Relaxed structures: amorphous SiO2/HfO2 with an oxide layer of 75% Yb and 25% Dy

Each slab has the added oxide between SiO2 below and HfO2 above. Learned potentials melted, quenched and relaxed it. DFT then relaxed only its middle, for up to 12 steps.

A slab (Dy2Hf24O108Si24Yb6), relaxed in r2SCAN:
164
Lattice="10.5 0 0 0 10.5 0 0 0 29" pbc="T T F"
O 4.413 2.258 5.354
O 3.94 5.146 5.404
O 2.058 3.404 5.543
O 4.41 7.723 5.659
O 5.436 10.142 5.746
O 2.868 0.084 5.815
O 1.858 6.798 5.814
Si 3.628 3.621 5.888
O 9.622 7.086 5.862
O 7.02 7.79 6.02
Si 4.308 0.776 6.103
O 0.536 1.276 6.052
Si 3.434 6.524 6.14
O 0.703 9.109 6.233
Si 5.616 8.594 6.309
O 10.113 3.799 6.384
Si 0.883 2.815 6.472
O 7.891 5.193 6.493
Si 0.564 7.515 6.49
Si 8.194 6.815 6.614
Si 1.424 10.497 6.552
O 8.135 2.381 7.205
Si 8.693 3.921 7.157
O 3.928 3.719 7.477
O 4.317 1.161 7.695
O 3.536 6.479 7.75
O 5.439 8.671 7.926
O 1.507 2.741 7.989
O 0.491 7.145 8.087
O 1.609 0.13 8.174
O 6.822 0.281 8.223
O 8.406 7.182 8.194
Si 4.563 2.6 8.432
Si 7.302 1.797 8.489
O 6.127 2.892 8.529
O 8.848 4.271 8.718
Si 1.221 1.483 8.976
Si 9.74 7.282 9.133
Si 6.03 9.64 9.077
O 10.133 1.473 9.247
Si 3.871 6.471 9.332
O 5.271 5.65 9.559
O 4.007 2.77 9.943
O 9.671 8.707 9.895
O 7.758 1.911 10.025
O 2.594 5.707 10.045
O 9.824 6.07 10.212
O 4.069 7.813 10.232
O 6.764 8.636 10.186
O 4.949 10.118 10.187
Si 8.98 4.68 10.26
O 1.915 1.277 10.44
Si 9.243 1.774 10.553
O 7.548 5.012 10.87
O 9.678 3.322 11.039
Si 6.013 5.481 11.005
Si 5.286 8.631 11.039
Si 9.81 9.412 11.347
O 9.248 0.451 11.481
Si 4.154 3.136 11.526
Si 2.209 5.528 11.6
O 0.908 9.546 11.583
Si 1.843 0.374 11.812
O 5.248 4.299 11.789
O 5.85 6.878 11.848
O 2.727 3.955 11.96
O 0.715 5.306 12.21
O 4.386 1.922 12.498
O 2.621 6.821 12.461
O 9.317 8.466 12.55
O 5.37 9.111 12.624
O 2.974 10.195 12.692
O 1.058 1.439 12.812
Hf 0.764 3.432 13.034
Yb 7.339 7.791 13.371
Dy 0.627 7.455 13.616
O 8.192 5.967 13.662
O 9.508 3.652 13.778
Yb 4.122 7.634 13.766
Hf 4.501 0.455 13.906
O 6.363 0.728 14.507
Si 9.025 4.987 14.577
O 1.579 3.594 14.783
O 5.831 7.194 14.813
Yb 1.12 0.51 14.905
O 10.415 5.861 14.953
O 9.569 1.006 15.082
O 3.215 1.427 15.074
O 2.604 6.777 15.133
O 1.082 8.937 15.148
O 3.828 9.259 15.104
O 7.915 8.688 15.23
Hf 7.791 0.094 15.682
O 8.419 4.334 15.932
Hf 1.629 5.221 16.006
Hf 2.584 8.329 16.548
Yb 9.698 2.594 16.628
Hf 6.381 7.848 16.607
O 1.233 1.343 16.903
Hf 3.044 2.338 16.888
O 6.385 9.836 17.014
O 3.078 4.337 17.108
O 0.459 4.228 17.326
O 8.495 0.944 17.404
O 5.724 6.041 17.371
O 4.447 1.271 17.639
O 1.657 6.623 17.603
O 8.101 7.125 17.622
O 4.328 8.335 17.689
Dy 7.561 5.006 17.844
O 1.696 9.107 18.177
O 8.635 3.23 18.561
Hf 5.141 10.227 18.707
O 2.24 2.65 18.887
Hf 1.687 4.512 18.925
Yb 1.564 0.619 19.079
Yb 4.914 6.742 19.195
Hf 8.414 1.461 19.325
O 6.3 8.484 19.32
Hf 1.081 7.509 19.396
Hf 8.06 7.679 19.543
O 9.907 8.376 19.529
O 6.683 0.565 19.742
O 0.127 5.674 19.729
O 10.117 0.611 19.817
O 3.04 5.8 19.768
O 6.916 5.892 19.808
O 3.438 10.454 19.811
O 1.479 1.738 21.438
O 4.98 1.736 21.436
O 8.481 1.736 21.436
O 1.479 6.989 21.446
O 4.979 6.987 21.441
O 8.484 6.986 21.444
O 1.482 4.463 21.638
O 4.98 4.462 21.637
O 8.483 4.461 21.636
O 1.482 9.711 21.635
O 4.982 9.71 21.633
O 8.486 9.709 21.636
Hf 3.232 0.325 21.921
Hf 6.734 0.324 21.92
Hf 10.233 0.325 21.923
Hf 3.231 5.577 21.929
Hf 6.733 5.574 21.927
Hf 10.232 5.577 21.93
Hf 1.481 2.989 23.024
Hf 4.981 2.987 23.022
Hf 8.482 2.987 23.022
Hf 1.482 8.241 23.028
Hf 4.982 8.24 23.025
Hf 8.484 8.239 23.027
O 3.234 1.694 23.392
O 6.732 1.695 23.39
O 10.229 1.693 23.395
O 6.732 4.135 23.45
O 3.237 6.946 23.401
O 6.729 6.946 23.395
O 10.23 6.944 23.404
O 3.231 9.387 23.448
O 6.734 9.387 23.448
O 3.23 4.135 23.452
O 10.232 4.134 23.452
O 10.234 9.386 23.451

A slab (Dy2Hf24O108Si24Yb6), relaxed in r2SCAN:
164
Lattice="10.5 0 0 0 10.5 0 0 0 29" pbc="T T F"
O 0.461 9.756 5.103
O 0.655 1.933 5.208
O 9.621 7.134 5.298
O 3.019 0.403 5.535
O 9.746 4.379 5.602
Si 1.363 0.512 5.712
Si 9.87 8.713 5.796
O 8.379 9.39 5.786
Si 10.28 2.947 6.193
Si 9.252 5.818 6.246
O 5.738 10.232 6.215
Si 4.124 10.233 6.593
O 8.962 2.128 6.731
O 7.651 5.815 6.651
O 4.944 6.432 6.729
O 3.642 8.702 6.654
Si 7.14 9.61 6.843
O 2.16 6.698 7.192
O 0.056 8.493 7.249
O 1.25 0.537 7.328
Si 6.43 6.566 7.444
Si 3.674 7.267 7.364
O 0.745 3.134 7.508
O 6.796 8.162 7.507
O 10.139 5.967 7.602
Si 0.728 7.141 7.845
O 7.773 0.113 7.957
O 4.055 0.388 8.086
Si 8.644 1.46 8.183
Si 0.999 1.764 8.365
O 10.071 1.296 8.975
O 6.143 5.999 8.965
O 3.961 7.389 8.959
O 7.832 2.333 9.303
O 1.065 7.17 9.401
Si 3.284 0.466 9.529
O 2.222 1.784 9.451
Si 5.336 7.291 9.783
O 5.743 8.924 9.81
O 2.704 9.758 10.347
O 4.528 0.976 10.513
O 9.409 7.932 10.632
Si 0.383 7.225 10.842
Si 5.57 10.217 10.822
Si 7.703 1.945 10.887
O 6.948 0.51 10.979
O 5.26 6.904 11.381
O 0.134 5.743 11.527
O 9.123 1.677 11.627
O 6.922 3.144 11.637
O 1.114 8.088 11.924
O 7.243 8.578 11.901
Si 8.802 8.329 12.075
O 1.063 0.727 12.176
O 4.931 9.434 12.163
Dy 2.731 2.284 12.258
Si 5.83 8.078 12.407
Si 9.989 0.707 12.584
O 4.432 3.634 12.555
Yb 2.499 9.355 12.617
O 9.367 9.709 12.712
Si 5.957 3.196 12.943
Si 9.995 5.789 13.049
O 8.88 7.01 13.027
O 3.633 0.811 13.524
O 6.072 1.708 13.639
O 9.63 4.35 13.59
O 3.082 7.426 13.805
O 5.867 7.582 13.896
O 6.364 4.282 14.087
Yb 4.73 5.758 14.139
O 0.524 6.51 14.112
O 9.99 1.282 14.152
O 1.729 2.444 14.172
Si 4.849 1.12 14.595
O 1.269 9.902 14.578
Si 1.04 1.003 14.726
O 2.759 5.061 14.742
Si 2.047 6.532 14.677
Yb 9.832 3.44 15.48
O 5.226 10.367 15.519
O 4.564 2.439 15.572
Yb 10.362 8.338 15.876
Dy 6.237 8.372 15.96
Yb 2.587 3.305 16.114
Yb 6.686 3.486 16.127
O 5.108 6.285 16.115
O 8.417 4.858 16.216
O 1.657 7.096 16.153
O 8.322 7.779 16.203
O 1.167 1.456 16.273
O 8.28 2.073 16.282
O 0.755 4.357 16.817
O 10.478 9.684 17.554
O 3.242 4.715 17.74
Hf 8.235 6.163 17.677
O 6.557 10.101 17.796
O 6.367 2.16 17.945
O 6.465 4.784 17.889
O 10.143 6.986 17.866
O 3.093 10.072 17.917
O 3.086 2.084 17.959
Hf 1.496 6.007 17.972
O 6.499 7.377 17.976
Hf 8.166 1.021 18.066
O 3.171 7.243 18.112
Hf 1.345 0.694 18.245
Hf 4.785 0.696 18.227
O 10.062 1.823 18.238
Hf 4.82 6.06 18.209
O 8.658 4.618 19.076
Hf 10.123 8.555 19.358
O 8.494 9.874 19.374
Hf 3.091 3.445 19.468
Hf 10.147 3.364 19.494
Hf 6.524 3.497 19.478
O 1.291 4.548 19.47
Hf 3.086 8.683 19.475
Hf 6.707 8.743 19.468
O 4.794 4.591 19.742
O 1.29 9.788 19.724
O 4.881 9.84 19.667
O 1.326 7.262 19.831
O 8.34 7.356 19.831
O 1.425 2.034 19.922
O 4.83 2.042 19.887
O 8.166 2.131 19.857
O 4.905 7.327 19.928
O 3.088 3.21 21.545
O 6.59 3.211 21.546
O 10.091 3.209 21.548
O 3.092 8.461 21.543
O 6.594 8.462 21.542
O 10.094 8.462 21.541
O 3.091 0.683 21.738
O 6.593 0.686 21.74
O 10.091 0.682 21.741
O 3.092 5.934 21.741
O 6.589 5.934 21.74
O 10.088 5.934 21.742
Hf 1.34 1.798 22.029
Hf 4.842 1.798 22.027
Hf 8.342 1.799 22.031
Hf 1.34 7.048 22.026
Hf 4.841 7.049 22.027
Hf 8.338 7.048 22.028
Hf 3.09 4.461 23.13
Hf 6.588 4.461 23.13
Hf 10.089 4.462 23.132
Hf 3.091 9.712 23.128
Hf 6.592 9.712 23.128
Hf 10.091 9.709 23.129
O 1.341 3.166 23.502
O 4.84 3.165 23.5
O 8.342 3.167 23.503
O 1.34 8.416 23.497
O 4.843 8.417 23.498
O 8.341 8.416 23.499
O 1.341 0.357 23.555
O 4.84 0.358 23.552
O 8.34 0.358 23.557
O 1.34 5.607 23.553
O 4.84 5.607 23.554
O 8.337 5.607 23.556

A slab (Dy2Hf24O108Si24Yb6), relaxed in r2SCAN:
164
Lattice="10.5 0 0 0 10.5 0 0 0 29" pbc="T T F"
O 3.448 8.718 5.08
O 0.634 7.739 5.235
O 6.03 9.548 5.21
O 8.596 8.468 5.569
O 4.009 0.845 5.677
O 7.993 0.663 5.842
Si 2.166 7.961 5.806
Si 4.506 9.771 5.792
O 9.42 3.087 5.96
O 2.666 6.396 6.032
Si 7.485 9.611 5.983
O 3.148 3.468 6.144
O 9.349 5.873 6.052
Si 9.773 7.464 6.125
O 10.472 0.589 6.226
Si 9.185 1.55 6.52
Si 3.411 1.947 6.739
Si 2.521 4.906 6.74
Si 9.834 4.478 6.765
O 0.948 4.583 6.914
O 1.863 9.152 6.92
Si 1.078 0.036 7.282
O 2.069 1.305 7.397
O 4.611 9.432 7.389
O 7.209 9.273 7.546
O 10.144 7.732 7.701
O 4.399 2.02 8.037
O 8.902 1.745 8.12
O 3.348 5.159 8.098
O 9.188 4.302 8.254
Si 5.838 8.989 8.344
O 0.243 10.16 8.622
O 5.655 7.423 8.732
Si 9.95 8.774 9.036
Si 9.493 2.941 9.098
Si 5.143 1.336 9.309
O 6.607 2.022 9.399
O 5.477 10.216 9.444
O 1.724 6.621 9.465
O 0.546 2.92 9.571
Si 2.962 5.633 9.568
O 8.599 9.401 9.745
O 5.352 4.559 9.852
Si 5.613 6.214 9.876
O 10.38 7.915 10.345
O 2.587 4.343 10.442
O 8.736 2.921 10.514
O 4.081 6.511 10.462
O 4.384 2.067 10.606
O 6.922 6.334 10.746
Si 7.393 2.122 10.812
Si 0.77 6.659 10.81
Si 1.08 3.776 10.884
O 0.159 5.157 10.944
Si 4.988 3.524 11.115
Si 8.175 9.686 11.31
O 7.598 0.69 11.453
O 6.976 8.685 11.706
O 6.468 3.075 11.777
O 1.616 7.016 12.136
O 1.308 3.019 12.232
Si 7.083 7.125 12.189
O 9.397 9.62 12.398
O 4.307 4.106 12.469
O 8.554 6.821 12.709
Yb 3.698 6.303 12.809
O 5.82 6.654 13.088
O 3.547 8.479 13.107
Yb 1.426 9.006 13.316
Yb 2.785 2.305 13.584
O 1.934 0.453 13.796
Yb 6.255 3.465 14.09
Si 9.097 9.502 14.064
O 10.14 8.283 14.421
O 7.515 1.838 14.507
O 7.596 9.418 14.502
O 9.832 0.372 14.64
O 4.741 2.002 14.641
O 7.57 5.083 14.618
Hf 9.169 6.256 14.554
Si 3.793 8.365 14.709
O 3.765 6.689 14.942
O 0.279 5.331 15.074
Si 8.865 1.552 15.333
O 5.171 8.718 15.388
O 2.364 8.817 15.36
O 2.204 2.869 15.55
O 9.81 2.78 15.622
Yb 6.074 6.397 15.619
O 5.14 4.373 15.68
Dy 6.192 0.185 15.795
Dy 1.494 0.484 16.048
O 8.35 7.057 16.177
O 3.59 0.718 16.534
Hf 4.1 2.84 16.539
Hf 0.597 4.071 16.586
O 8.335 0.772 16.673
Yb 3.069 7.05 17.162
O 2.152 5.001 17.425
O 5.716 1.916 17.547
O 5.223 6.364 17.546
Hf 9.604 7.341 17.72
O 0.215 9.947 17.681
O 0.681 2.186 17.766
O 1.111 7.492 17.76
O 5.868 9.693 17.801
O 10.073 5.415 17.941
O 3.12 8.995 18.244
Hf 4.186 0.267 18.41
Hf 9.411 1.133 18.404
O 3.379 2.551 18.449
O 8.395 2.824 18.694
O 8.3 8.092 18.913
Hf 1.247 5.795 19.329
O 3.179 6.319 19.315
Hf 1.376 9.293 19.258
Hf 6.675 2.278 19.393
Hf 5.077 5.91 19.426
O 7.923 0.463 19.504
Hf 1.745 2.217 19.522
Hf 6.859 9.255 19.475
O 2.632 0.396 19.678
O 0.222 0.663 19.948
O 5.624 4.011 19.879
O 5.462 0.591 19.986
O 0.758 3.978 19.952
O 0.344 7.559 19.975
O 5.605 7.689 20.016
O 1.551 2.315 21.599
O 6.801 2.305 21.6
O 1.553 5.804 21.594
O 6.803 5.807 21.597
O 1.553 9.307 21.598
O 6.804 9.301 21.599
O 4.276 2.305 21.793
O 9.524 2.31 21.79
O 4.278 5.805 21.79
O 9.527 5.807 21.787
O 4.277 9.304 21.79
O 9.529 9.31 21.793
Hf 0.141 0.56 22.083
Hf 5.392 0.554 22.084
Hf 0.144 4.059 22.08
Hf 5.393 4.056 22.082
Hf 0.144 7.556 22.078
Hf 5.396 7.554 22.083
Hf 2.807 2.306 23.181
Hf 8.058 2.307 23.183
Hf 2.808 5.804 23.178
Hf 8.061 5.805 23.18
Hf 2.809 9.303 23.18
Hf 8.059 9.305 23.182
O 1.517 7.556 23.55
O 1.515 0.562 23.552
O 3.955 0.553 23.606
O 6.764 0.555 23.553
O 9.205 0.558 23.608
O 1.516 4.062 23.556
O 3.958 4.055 23.607
O 6.767 4.059 23.553
O 9.208 4.057 23.606
O 3.957 7.554 23.607
O 6.768 7.556 23.556
O 9.209 7.555 23.603

A slab (Dy2Hf24O108Si24Yb6), relaxed in r2SCAN:
164
Lattice="10.5 0 0 0 10.5 0 0 0 29" pbc="T T F"
O 6.463 9.793 5.229
O 0.962 0.732 5.282
O 8.982 10.395 5.289
O 3.79 0.089 5.51
O 9.45 2.54 5.53
O 8.366 7.775 5.466
O 7.145 3.904 5.609
O 9.337 5.275 5.839
Si 7.912 9.303 5.808
Si 9.97 1.032 5.89
O 4.889 5.607 5.913
O 4.597 8.189 5.957
Si 2.286 0.317 6.146
Si 5.062 9.721 6.067
O 4.737 3.018 6.153
Si 8.681 3.822 6.177
Si 5.747 4.28 6.344
Si 9.066 6.73 6.521
Si 4.341 6.861 6.818
O 0.046 7.358 6.851
O 1.889 9.407 6.858
O 2.49 1.681 7.02
O 2.732 6.909 7.163
Si 3.699 2.698 7.342
Si 1.471 7.931 7.415
O 7.829 9.237 7.441
O 9.979 0.842 7.506
O 5.452 10.163 7.606
O 8.748 3.639 7.797
O 8.011 6.479 7.781
O 3.157 4.156 7.883
O 6.177 4.528 7.895
O 5.326 6.929 8.127
O 0.675 4.201 8.521
Si 6.609 5.971 8.502
Si 6.807 9.943 8.496
O 4.516 2.015 8.561
O 7.698 0.747 8.931
Si 9.329 0.823 8.981
Si 9.738 3.689 9.037
O 1.294 8.218 9.026
Si 2.148 4.029 9.184
O 9.742 2.217 9.724
O 9.895 10.021 9.733
O 2.317 2.49 9.773
O 6.222 9.395 9.927
Si 3.78 1.807 9.99
O 9.33 4.894 9.99
O 6.686 5.808 10.077
Si 0.264 8.725 10.183
O 3.866 0.21 10.322
O 2.433 5.019 10.425
O 9.722 7.482 10.377
Si 9.691 6.033 11.05
Si 5.106 9.896 11.013
O 4.438 2.539 11.29
O 7.538 3.418 11.317
Si 7.068 4.927 11.372
O 0.917 9.075 11.625
O 0.454 5.68 11.949
Si 2.021 5.154 12.041
O 8.35 5.866 11.991
O 5.832 0.529 12.085
O 4.621 8.801 12.055
O 10.359 1.145 12.525
O 5.897 5.149 12.478
Si 4.898 1.815 12.675
O 1.979 3.687 12.73
O 2.848 6.316 12.78
Dy 8.502 2.27 12.91
Yb 2.567 8.381 12.968
O 8.398 8.581 12.995
Hf 10.07 9.698 13.406
O 5.946 2.729 13.529
O 3.73 1.295 13.655
Hf 1.216 2.12 13.719
Dy 6.414 9.374 13.776
Si 5.961 4.361 13.92
Yb 8.134 6.722 13.944
O 8.313 0.399 13.99
O 0.633 7.958 13.983
O 1.412 0.057 14.231
O 10.044 3.012 14.303
O 7.541 4.548 14.362
O 6.248 7.35 14.487
O 3.745 8.868 14.784
O 4.868 4.866 14.937
O 9.631 6.29 15.41
Yb 4.385 6.886 15.439
Yb 3.087 0.281 15.515
O 9.76 9.092 15.513
Si 0.164 7.631 15.597
O 1.869 2.236 15.732
Yb 9.058 4.125 15.816
O 6.58 9.836 15.892
O 1.683 6.919 16.022
Yb 8.513 0.31 16.103
O 7.744 2.362 16.247
O 5.358 7.466 17.259
O 10.125 1.094 17.448
O 5.123 1.028 17.453
O 0.192 4.149 17.467
O 10.372 7.571 17.465
Hf 1.311 2.154 17.621
O 8.001 4.727 17.575
O 2.486 0.459 17.737
Hf 1.15 5.936 17.685
Hf 6.561 2.512 17.811
O 5.504 4.263 17.756
Hf 6.118 9.366 17.779
O 7.61 0.3 18.192
O 2.915 5.549 18.252
Hf 6.593 6.113 18.267
O 7.583 8.078 18.293
O 2.781 2.751 18.893
Hf 3.948 0.934 19.109
Hf 9.214 0.925 19.238
O 7.991 2.668 19.234
Hf 4.094 4.311 19.211
Hf 9.207 4.314 19.198
Hf 9.326 7.729 19.187
O 0.138 6.022 19.544
O 5.083 9.776 19.488
O 0.018 2.552 19.625
O 8.113 6.032 19.626
O 10.056 9.583 19.64
O 5.232 2.496 19.659
O 5.317 5.903 19.724
O 3.999 0.816 21.315
O 9.252 0.822 21.301
O 4 4.306 21.322
O 9.253 4.318 21.301
O 4.002 7.804 21.315
O 9.255 7.816 21.299
O 1.277 0.818 21.511
O 6.523 0.818 21.499
O 1.278 4.316 21.514
O 6.525 4.316 21.504
O 1.281 7.818 21.506
O 6.526 7.814 21.495
Hf 0.162 2.568 21.793
Hf 5.405 2.566 21.801
Hf 0.163 6.068 21.789
Hf 5.408 6.064 21.8
Hf 0.165 9.568 21.79
Hf 5.41 9.564 21.792
Hf 2.745 0.814 22.902
Hf 7.993 0.818 22.884
Hf 2.743 4.313 22.906
Hf 7.997 4.318 22.886
Hf 2.745 7.813 22.9
Hf 7.996 7.817 22.881
O 1.593 2.565 23.33
O 4.036 2.558 23.279
O 6.845 2.568 23.32
O 9.284 2.571 23.258
O 1.592 6.068 23.326
O 4.035 6.062 23.274
O 6.845 6.071 23.32
O 9.285 6.072 23.253
O 1.594 9.565 23.327
O 4.037 9.559 23.263
O 6.845 9.568 23.314
O 9.284 9.568 23.251

A slab (Dy2Hf24O108Si24Yb6), relaxed in r2SCAN:
164
Lattice="10.5 0 0 0 10.5 0 0 0 29" pbc="T T F"
O 3.967 4.629 5.21
O 3.258 1.998 5.445
O 1.226 3.705 5.501
O 4.621 7.228 5.543
Si 2.859 3.557 5.805
O 6.643 5.344 5.873
Si 5.016 5.669 5.957
O 6.356 9.007 6.207
O 9.648 1.973 6.274
O 9.304 4.615 6.253
O 8.404 7.239 6.311
O 3.869 9.921 6.262
O 8.76 9.915 6.434
Si 10.417 3.417 6.484
Si 4.815 8.59 6.477
Si 8.084 5.656 6.638
Si 3.644 0.997 6.692
Si 7.81 8.662 6.839
Si 8.967 0.831 7.222
O 5.014 1.647 7.281
O 2.965 3.715 7.416
O 4.716 5.544 7.535
O 2.458 1.23 7.834
O 7.546 1.38 7.78
O 0.539 3.223 8.002
O 4.599 8.04 8.006
O 2.336 6.853 8.19
O 8.011 5.58 8.266
Si 6.07 1.26 8.428
Si 2.073 2.758 8.369
Si 3.93 6.607 8.432
O 9.85 0.458 8.517
O 7.625 8.585 8.472
O 5.637 10.237 8.796
O 10.43 6.488 8.99
O 0.984 8.976 9.082
Si 1.227 7.391 9.235
Si 8.986 6.02 9.534
Si 6.456 9.092 9.563
Si 0.23 10.261 9.678
O 6.144 2.06 9.833
O 2.336 3.216 9.849
O 4.024 6.005 9.915
O 1.288 0.754 10.366
O 9.217 4.715 10.429
O 5.544 8.113 10.474
O 8.618 7.221 10.657
O 7.412 9.693 10.736
O 1.679 6.975 10.757
O 9.916 9.628 10.956
Si 3.028 6.151 11.169
Si 6.774 2.435 11.297
O 8.459 2.363 11.329
Si 8.597 8.756 11.276
Si 2.071 3.306 11.442
O 3.292 9.768 11.534
Si 9.402 3.653 11.634
Si 2.303 0.494 11.693
O 6.412 3.936 11.689
O 0.475 3.24 11.774
O 2.683 4.746 11.831
O 2.841 2.02 12.031
Si 5.273 7.81 12.068
O 3.788 7.118 12.214
O 6.31 1.363 12.451
O 6.416 6.851 12.659
O 8.575 8.63 12.901
O 1.451 0.004 13.017
O 9.07 4.431 13.04
O 5.164 8.935 13.252
Dy 9.68 6.619 13.425
Yb 6.681 4.85 13.509
Yb 2.745 8.846 13.467
Yb 10.067 10.174 13.834
O 0.68 8.12 13.851
Si 6.485 1.335 14.073
O 2.061 4.132 14.325
O 4.826 4.615 14.403
Yb 6.861 8.482 14.4
O 7.696 0.238 14.469
O 6.828 2.865 14.567
O 7.837 6.531 14.801
O 2.932 6.607 14.84
O 10.263 1.52 14.885
Si 3.293 5.005 14.905
O 5.183 1.022 15.003
Yb 0.157 3.624 14.962
O 10.355 5.835 15.238
O 2.724 9.707 15.447
O 10.046 9.673 15.949
Dy 1.214 7.497 16.009
Hf 5.42 3.08 16.195
O 6.366 9.325 16.339
O 3.614 4.245 16.386
O 9.094 3.925 16.479
Hf 8.459 0.4 16.59
Yb 1.096 0.835 16.585
Hf 8.591 5.856 16.623
Hf 4.289 10.22 16.599
O 1.138 3.069 16.891
O 6.987 1.751 17.112
O 4.18 1.799 17.221
O 9.92 7.153 17.312
O 6.334 4.355 17.372
O 2.231 6.211 17.549
O 4.252 8.36 17.544
O 9.833 1.346 17.625
O 6.948 6.857 17.555
O 2.605 0.018 17.945
Hf 2.446 4.216 18.059
Hf 9.76 3.339 18.259
Hf 6.446 8.681 18.311
O 7.883 10.135 18.39
O 8.574 5.164 18.703
O 5.304 10.387 18.811
O 0.601 4.727 18.871
O 4.279 5.238 18.89
Hf 3.426 7.108 18.899
Hf 6.408 5.563 18.996
Hf 6.894 1.327 19.129
Hf 3.593 1.22 19.174
Hf 10.238 6.635 19.228
O 2.206 2.63 19.405
O 5.252 2.4 19.631
O 8.464 2.52 19.588
O 5.417 7.461 19.618
O 1.578 7.634 19.616
O 8.623 7.689 19.68
O 3.434 1.137 21.263
O 6.931 1.139 21.261
O 10.43 1.137 21.258
O 3.434 6.387 21.261
O 6.927 6.388 21.263
O 10.432 6.386 21.259
O 3.435 3.664 21.454
O 6.929 3.665 21.455
O 10.434 3.662 21.453
O 3.435 8.914 21.454
O 6.93 8.916 21.453
O 10.432 8.914 21.453
Hf 1.684 2.549 21.741
Hf 5.182 2.547 21.745
Hf 8.681 2.549 21.743
Hf 1.682 7.8 21.74
Hf 5.183 7.797 21.744
Hf 8.681 7.8 21.742
Hf 3.434 5.134 22.845
Hf 6.931 5.133 22.847
Hf 10.434 5.134 22.842
Hf 3.435 10.383 22.845
Hf 6.933 10.385 22.845
Hf 10.433 10.387 22.843
O 1.679 1.18 23.215
O 5.186 1.178 23.221
O 8.684 1.179 23.218
O 1.68 6.428 23.212
O 5.182 6.427 23.219
O 8.684 6.425 23.213
O 1.685 3.986 23.268
O 5.181 3.984 23.276
O 8.682 3.984 23.269
O 1.685 9.238 23.267
O 5.183 9.235 23.272
O 8.681 9.236 23.269

A slab (Dy2Hf24O108Si24Yb6), relaxed in r2SCAN:
164
Lattice="10.5 0 0 0 10.5 0 0 0 30" pbc="T T F"
O 2.502 4.258 5.493
O 5.231 5.897 5.715
O 10.445 3.09 5.911
Si 3.899 4.96 6.143
O 7.493 2.953 6.337
O 7.966 6.501 6.372
Si 1.437 3.488 6.506
O 4.702 3.563 6.47
Si 9.06 3.06 6.852
Si 6.396 6.218 6.859
O 0.376 6.528 6.885
O 3.147 6.063 7.115
O 2.119 2.193 7.17
Si 6.14 3.351 7.219
Si 9.309 6.097 7.255
O 9.16 4.525 7.496
O 5.918 7.503 7.715
O 6.425 4.864 7.796
Si 1.668 5.991 7.805
O 9.197 1.808 7.885
O 1.319 4.409 7.866
O 5.834 2.175 8.289
O 3.481 0.656 8.535
O 5.696 10.062 8.453
Si 2.323 1.757 8.723
O 9.209 6.753 8.703
Si 6.169 8.598 8.874
Si 5.029 0.92 8.953
O 7.749 8.847 9.066
O 0.892 1.212 9.244
O 1.892 6.64 9.285
Si 9.854 1.72 9.368
O 2.782 2.808 9.864
O 9.138 0.4 10.109
Si 9.625 6.792 10.321
O 5.51 8.064 10.27
O 9.613 2.916 10.4
Si 8.379 9.523 10.384
O 5.12 1.078 10.538
O 9.081 5.342 10.803
Si 2.057 6.945 10.845
O 9.19 8.235 10.944
O 0.509 6.731 11.235
O 2.433 8.477 11.341
Si 2.424 3.064 11.449
O 1.159 4.097 11.415
Si 10.02 4.133 11.416
O 3.18 5.992 11.414
O 7.182 9.696 11.513
Si 5.929 8.701 11.692
O 3.871 3.505 12.12
O 2.052 1.742 12.358
O 4.655 9.486 12.358
Yb 4.777 1.512 12.48
O 6.281 7.382 12.672
Si 3.192 8.801 12.739
O 6.699 2.057 13.023
O 9.637 4.142 12.977
Yb 4.357 5.509 12.951
O 3.421 7.449 13.63
O 9.317 1.47 13.817
O 2.413 9.767 13.775
Yb 0.766 0.784 13.878
Si 7.853 2.009 14.119
Si 6.861 7.721 14.197
O 6.651 9.309 14.314
O 8.467 7.45 14.402
O 3.716 4.454 14.645
O 4.706 0.678 14.663
Dy 9.275 5.079 14.749
O 0.025 9.321 14.676
O 7.76 3.446 14.991
O 6.129 6.73 15.206
Dy 1.99 8.008 15.326
Si 5.988 10.41 15.321
O 7.212 1.032 15.416
Si 9.588 8.246 15.418
O 0.053 6.91 15.597
O 1.543 1.881 15.806
Si 3.651 4.927 16.152
O 10.195 3.887 16.289
O 3.445 6.532 16.302
Yb 3.373 0.726 16.39
O 5.402 9.392 16.506
Yb 6.495 2.792 16.612
Si 1.014 3.118 16.736
O 8.927 8.831 16.773
O 2.234 9.512 16.827
O 2.316 4.208 16.902
O 5.088 4.491 16.909
Yb 5.37 7.216 17.135
O 5.31 1.247 17.213
O 0.862 2.811 18.361
O 7.135 5.732 18.528
O 6.836 8.345 18.52
O 0.198 0.261 18.597
O 3.518 0.412 18.607
O 7.443 0.363 18.594
O 7.276 3.187 18.564
O 4.043 8.386 18.613
Hf 5.519 10.037 18.599
O 0.34 8.217 18.695
Hf 9.049 9.581 18.68
O 0.231 5.362 18.828
O 3.829 5.727 18.78
O 3.806 3.207 18.94
Hf 1.902 9.62 18.867
Hf 8.87 4.652 19.035
Hf 2.141 4.504 19.126
Hf 5.457 4.511 19.155
Hf 0.282 1.722 20.145
O 5.513 0.79 20.23
Hf 3.686 1.728 20.236
Hf 7.342 1.766 20.163
Hf 0.269 6.985 20.214
Hf 3.818 7.214 20.238
Hf 7.146 7.251 20.188
O 1.936 0.643 20.439
O 9.058 0.742 20.445
O 8.882 6.014 20.421
O 9.098 3.281 20.47
O 2.043 5.993 20.482
O 5.545 6 20.519
O 8.915 8.511 20.462
O 2.097 8.483 20.601
O 1.935 3.219 20.677
O 5.699 3.265 20.693
O 5.527 8.551 20.709
O 0.284 2.12 22.294
O 3.781 2.12 22.294
O 7.283 2.123 22.293
O 0.285 7.371 22.296
O 3.782 7.371 22.297
O 7.286 7.372 22.296
O 0.289 4.648 22.491
O 3.788 4.647 22.49
O 7.289 4.649 22.488
O 0.288 9.896 22.49
O 3.787 9.896 22.49
O 7.288 9.898 22.487
Hf 2.038 3.532 22.78
Hf 5.538 3.533 22.778
Hf 9.038 3.534 22.778
Hf 2.037 8.783 22.782
Hf 5.537 8.784 22.779
Hf 9.037 8.784 22.78
Hf 0.288 0.869 23.878
Hf 3.788 0.869 23.878
Hf 7.288 0.87 23.877
Hf 0.29 6.119 23.881
Hf 3.79 6.117 23.881
Hf 7.289 6.118 23.88
O 5.535 2.163 24.249
O 9.035 2.163 24.25
O 2.034 2.162 24.253
O 2.04 4.97 24.305
O 5.54 4.972 24.304
O 9.039 4.972 24.304
O 2.035 7.412 24.256
O 5.535 7.413 24.252
O 9.037 7.413 24.253
O 2.038 10.221 24.304
O 5.539 10.222 24.303
O 9.038 10.222 24.304
